Relaxed surfaces of Tm6AgTe2 (P-62m)

Miller indices refer to the conventional cell with roughly a = 8.4 Å, c = 4.0 Å. A slab's termination, or an adsorbate's site, needn't be the most stable one. Unless it was free, the lattice is the bulk crystal's, which may come from another functional.

A (0001) slab (3 Ag, 6 Te and 18 Tm atoms), relaxed in r2SCAN with the first 9 atoms held:
27
Lattice="8.2973 0 0 -4.1487 7.1857 0 0 0 25.1674" pbc="T T F"
Tm 6.201 0 11.597
Tm 1.048 1.815 11.597
Te 4.149 2.395 11.597
Te 0 4.79 11.597
Tm -3.101 5.371 11.597
Ag 0 0 13.57
Tm 3.315 0 13.57
Tm -1.658 2.871 13.57
Tm 2.491 4.314 13.57
Te 4.149 2.395 7.647
Te 0 4.79 7.647
Tm 6.069 0 7.764
Tm 1.114 1.93 7.764
Tm -3.034 5.256 7.764
Ag 0 0 9.467
Tm 3.329 0 9.732
Tm -1.664 2.883 9.732
Tm 2.484 4.303 9.732
Tm 6.224 0 15.493
Tm 1.036 1.795 15.493
Tm -3.112 5.391 15.493
Te 4.149 2.395 15.591
Te 0 4.79 15.591
Tm 3.146 0 17.388
Tm -1.573 2.724 17.388
Tm 2.576 4.461 17.388
Ag 0 0 17.636

A (10-10) slab (2 Ag, 4 Te and 12 Tm atoms), relaxed in r2SCAN:
18
Lattice="3.947 0 0 0 8.2973 0 0 0 28.2281" pbc="T T F"
Tm 0 6 8.014
Te 1.973 0.057 8.228
Tm 1.973 3.072 8.472
Ag 0 4.012 10.365
Tm 0 0.791 10.581
Tm 1.973 6.188 10.614
Tm 1.973 3.114 12.282
Te 1.973 8.296 12.932
Tm 0 5.811 13.438
Tm 0 1.663 14.79
Te 1.973 4.148 15.297
Tm 1.973 7.263 15.946
Tm 1.973 2.039 17.614
Tm 0 4.939 17.647
Ag 0 8.161 17.863
Tm 1.973 7.221 19.756
Te 1.973 4.205 20
Tm 0 1.851 20.214

A (11-21) slab (4 Ag, 8 Te and 24 Tm atoms), relaxed in r2SCAN with the first 18 atoms held:
36
Lattice="9.1883 0 0 -2.0509 8.9564 0 0 0 25.3085" pbc="T T F"
Te 6.29 0.206 10.51
Te -1.203 6.177 10.51
Tm 6.385 3.405 10.797
Tm 1.894 6.984 10.797
Tm 3.49 1.466 11.232
Tm 0.651 3.729 11.232
Tm 0.199 0.249 11.365
Ag 3.391 4.255 11.939
Tm 5.185 6.507 11.924
Te 7.985 2.334 13.369
Te 0.492 8.304 13.369
Tm 5.64 0.155 13.656
Tm -1.108 5.533 13.656
Tm 5.185 3.594 14.091
Tm 2.346 5.856 14.091
Tm 1.894 2.377 14.225
Ag 5.086 6.383 14.799
Tm 6.881 8.634 14.784
Te 6.319 3.93 7.623
Te 2.42 7.037 7.623
Tm 4.757 1.223 8.135
Tm 0.13 4.91 8.135
Tm 8.273 1.633 8.487
Tm 5.712 7.168 8.528
Tm -0.255 8.428 8.487
Ag 1.834 2.302 8.803
Tm 3.601 4.519 9.097
Tm 7.248 2.168 16.323
Tm 0.495 7.549 16.323
Te 4.201 1.363 16.368
Te 0.391 4.399 16.368
Tm 3.514 4.41 16.803
Tm 6.793 5.561 16.917
Tm 3.905 7.863 16.917
Tm 1.311 1.645 17.424
Ag 6.703 8.411 17.613

A (11-20) slab (3 Ag, 6 Te and 18 Tm atoms), relaxed in r2SCAN with the first 9 atoms held:
27
Lattice="3.947 0 0 0 14.3714 0 0 0 26.7412" pbc="T T F"
Tm 1.973 7.186 11.799
Tm 0 4.314 12.237
Tm 0 10.057 12.237
Tm 0 0 13.061
Te 1.973 2.395 13.895
Ag 0 7.186 13.895
Te 1.973 11.976 13.895
Tm 1.973 5.371 14.943
Tm 1.973 9.001 14.943
Tm 1.973 0 7.502
Tm 0 2.877 8.33
Tm 0 11.495 8.33
Tm 0 7.186 9.093
Ag 0 0 9.654
Te 1.973 4.854 9.72
Te 1.973 9.518 9.72
Tm 1.973 1.786 10.786
Tm 1.973 12.585 10.786
Tm 1.973 0 16.087
Tm 0 2.864 16.339
Tm 0 11.507 16.339
Tm 0 7.186 17.191
Te 1.973 4.803 17.971
Te 1.973 9.568 17.971
Ag 0 0 18.258
Tm 1.973 1.903 18.976
Tm 1.973 12.468 18.976

A (21-30) slab (4 Ag, 8 Te and 24 Tm atoms), relaxed in r2SCAN with the first 12 atoms held:
36
Lattice="3.947 0 0 0 21.9527 0 0 0 26.9904" pbc="T T F"
Tm 0 20.388 11.451
Te 1.973 6.272 11.631
Ag 0 1.568 12.536
Tm 0 11.914 13.082
Tm 0 16.307 13.076
Tm 1.973 3.549 13.222
Tm 1.973 9.012 13.194
Te 1.973 18.817 13.442
Tm 1.973 21.936 13.908
Tm 0 6.276 14.167
Te 1.973 14.112 14.347
Ag 0 9.408 15.252
Tm 1.973 15.282 7.604
Tm 0 18.248 7.979
Tm 0 12.619 8.971
Te 1.973 20.407 9.004
Ag 0 15.647 9.743
Tm 1.973 1.215 10.352
Tm 1.973 17.595 10.54
Tm 0 4.133 10.603
Tm 0 8.455 10.562
Te 1.973 10.887 10.681
Tm 1.973 14.096 11.197
Tm 0 19.771 15.749
Tm 0 2.2 15.785
Tm 1.973 11.417 15.87
Tm 1.973 16.908 16.028
Te 1.973 4.682 16.108
Tm 1.973 7.76 16.73
Tm 0 14.148 16.808
Te 1.973 0.026 16.991
Ag 0 17.359 18.15
Tm 0 10.348 18.236
Tm 1.973 19.346 18.533
Te 1.973 12.678 18.794
Tm 1.973 15.669 19.236

A (21-31) slab (5 Ag, 10 Te and 30 Tm atoms), relaxed in r2SCAN with the first 17 atoms held:
45
Lattice="9.1883 0 0 -0.3554 11.447 0 0 0 25.5931" pbc="T T F"
Ag 1.695 2.774 10.781
Tm 1.439 11.344 10.793
Te 7.985 7.053 11.154
Tm 1.894 7.906 11.231
Tm 7.336 10.199 11.226
Tm 6.385 4.44 12.125
Tm 5.185 7.725 12.442
Tm 0.651 4.863 12.465
Te 6.29 1.271 12.646
Tm 3.49 2.672 13.03
Ag 3.391 5.549 13.019
Te 0.492 9.827 13.392
Tm 0.199 1.526 13.463
Tm 3.589 10.68 13.468
Tm 8.08 7.215 14.362
Tm 2.346 7.637 14.703
Tm 6.881 10.5 14.679
Tm 2.765 10.214 7.94
Tm 2.017 2.15 8.008
Tm 6.273 10.828 8.046
Te 2.445 7.061 8.163
Ag -0.067 11.388 8.246
Tm -0.255 8.619 8.607
Te 6.229 4.128 8.967
Tm 5.722 7.465 8.98
Tm 0.039 5.147 9.135
Tm 4.703 1.49 9.962
Tm 8.206 1.944 10.078
Tm 3.51 4.96 10.14
Te 4.296 9.868 10.482
Te 8.032 4.047 14.812
Tm 5.169 5.464 15.235
Ag 5.057 8.337 15.236
Te 2.55 1.127 15.674
Tm 5.704 2.063 15.714
Tm 1.916 4.322 15.789
Tm 0.519 9.909 16.441
Tm 8.898 1.769 16.866
Tm 3.971 10.337 16.928
Te 0.414 6.819 17.201
Tm 6.816 8.105 17.436
Ag 6.8 11.061 17.449
Tm 7.366 4.678 17.712
Tm 3.453 6.928 17.709
Te 4.367 3.995 17.869

A (31-40) slab (6 Ag, 12 Te and 36 Tm atoms), relaxed in r2SCAN with the first 24 atoms held:
54
Lattice="3.947 0 0 0 29.9165 0 0 0 29.164" pbc="T T F"
Ag 0 2.301 12.032
Tm 1.973 9.774 12.011
Tm 1.973 4.336 12.535
Te 1.973 14.958 12.696
Tm 0 7.137 13.229
Tm 0 25.083 13.224
Te 1.973 27.615 13.361
Tm 1.973 0.848 13.542
Tm 0 20.709 13.629
Ag 0 10.356 14.025
Tm 1.973 17.829 14.004
Tm 1.973 12.39 14.528
Te 1.973 23.013 14.689
Tm 0 3.221 15.217
Tm 0 15.192 15.222
Te 1.973 5.753 15.354
Tm 1.973 8.902 15.535
Tm 0 28.763 15.622
Ag 0 18.41 16.018
Tm 1.973 25.883 15.997
Tm 1.973 20.445 16.521
Te 1.973 1.151 16.682
Tm 0 11.275 17.21
Tm 0 23.246 17.214
Tm 1.973 23.587 7.879
Tm 0 26.584 7.993
Te 1.973 28.817 8.847
Tm 0 21.039 9.473
Tm 1.973 1.774 9.934
Tm 0 4.764 9.982
Ag 0 24.117 9.97
Tm 1.973 26.127 10.586
Te 1.973 6.998 10.783
Te 1.973 19.463 11.332
Tm 0 28.963 11.301
Tm 0 17.029 11.429
Tm 1.973 22.697 11.562
Tm 0 12.756 11.867
Te 1.973 13.78 17.3
Tm 0 6.911 17.565
Tm 1.973 16.914 17.644
Tm 1.973 4.075 18.094
Ag 0 26.292 18.106
Tm 1.973 28.443 18.439
Te 1.973 9.222 18.605
Tm 0 19.606 18.97
Tm 0 1.39 19.118
Te 1.973 21.962 19.327
Tm 1.973 24.974 19.772
Ag 0 4.716 20.165
Tm 1.973 6.733 20.369
Tm 0 27.695 20.921
Te 1.973 0.135 21.228
Tm 1.973 3.142 21.409

A (10-11) slab (6 Ag, 12 Te and 36 Tm atoms), relaxed in r2SCAN:
54
Lattice="8.2973 0 0 0 16.3967 0 0 0 25.6783" pbc="T T F"
Ag 0.327 15.927 7.634
Tm 3.444 15.152 7.789
Te 8.22 11.172 8.144
Te 4.238 3.097 8.289
Tm 5.211 11.182 8.323
Tm 1.31 2.245 8.503
Tm 6.192 0.826 9.082
Tm 6.737 13.956 9.086
Tm 2.498 5.475 9.323
Tm 1.933 9.12 9.372
Tm 2.31 12.621 9.677
Tm 6.614 4.245 9.98
Tm 5.029 7.553 10.294
Tm 1.083 15.81 10.309
Te 8.146 6.969 10.36
Te 4.194 15.271 10.643
Ag 4.205 10.184 10.666
Ag 8.175 1.968 10.998
Tm 7.423 10.2 11.053
Tm 3.348 1.917 11.206
Te 8.275 13.155 11.704
Te 4.132 4.88 11.835
Tm 5.154 12.634 11.975
Tm 0.963 4.41 12.234
Tm 6.648 15.813 12.43
Tm 2.399 7.502 12.475
Tm 2.117 10.951 12.572
Tm 6.265 2.948 13.106
Tm 6.547 6.397 13.203
Tm 2.499 14.483 13.249
Tm 5.111 9.489 13.444
Tm 1.005 1.265 13.703
Te 8.28 9.018 13.844
Te 4.126 0.744 13.974
Tm 7.496 11.982 14.473
Tm 3.274 3.699 14.626
Ag 4.027 11.931 14.68
Ag 0.056 3.715 15.012
Te 0.045 15.025 15.035
Te 3.997 6.93 15.318
Tm 0.881 6.346 15.384
Tm 5.232 14.486 15.369
Tm 2.465 9.654 15.698
Tm 6.458 1.278 16.002
Tm 6.082 4.779 16.306
Tm 6.646 8.424 16.356
Tm 2.043 13.073 16.597
Tm 2.589 16.34 16.592
Tm 5.459 11.653 17.176
Tm 1.063 2.717 17.356
Te 0.09 10.802 17.389
Te 4.072 2.727 17.534
Tm 7.592 15.144 17.89
Ag 4.476 14.369 18.045
